Relaxed crystal structures

FeNiAs6 (Pn-3), relaxed in r2SCAN:
{"group": "Pn-3", "origin": 2, "cell": {"a": 8.24}, "sites": [["Fe", "4b", 0, 0, 0], ["Ni", "4c", 0.5, 0.5, 0.5], ["As", "24h", 0.2459, 0.5927, 0.4003]]}

BaFe3PtSb12 (R-3), relaxed in r2SCAN:
{"group": "R-3", "cell": {"a": 13.089, "c": 7.99}, "sites": [["Ba", "3a", 0, 0, 0], ["Pt", "3b", 0, 0, 0.5], ["Fe", "9d", 0.5, 0, 0.5], ["Sb", "18f", 0.1739, 0.9936, 0.3277], ["Sb", "18f", 0.0582, 0.7793, 0.1152]]}

FePtSb6 (C2/m), relaxed in r2SCAN:
{"group": "I2/m", "cell": {"a": 9.242, "b": 9.226, "c": 9.251, "beta": 89.75}, "sites": [["Fe", "4e", 0.25, 0.25, 0.25], ["Pt", "4f", 0.25, 0.25, 0.75], ["Sb", "8j", 0.0101, 0.3374, 0.1549], ["Sb", "8j", 0.338, 0.1558, 0.0098], ["Sb", "4i", 0.1597, 0, 0.3259], ["Sb", "4i", 0.8496, 0, 0.3488]]}

FePtSb6 (Pn-3), relaxed in r2SCAN:
{"group": "Pn-3", "origin": 2, "cell": {"a": 9.235}, "sites": [["Fe", "4b", 0, 0, 0], ["Pt", "4c", 0.5, 0.5, 0.5], ["Sb", "24h", 0.2408, 0.5878, 0.4052]]}

FePtSb5As (C2/m), relaxed in r2SCAN:
{"group": "I2/m", "cell": {"a": 9.133, "b": 8.984, "c": 9.212, "beta": 90.1}, "sites": [["Fe", "4e", 0.25, 0.25, 0.25], ["Pt", "4f", 0.25, 0.25, 0.75], ["Sb", "8j", 0.0095, 0.3366, 0.1542], ["Sb", "8j", 0.3385, 0.1576, 0.0095], ["Sb", "4i", 0.1495, 0, 0.3312], ["As", "4i", 0.848, 0, 0.3486]]}
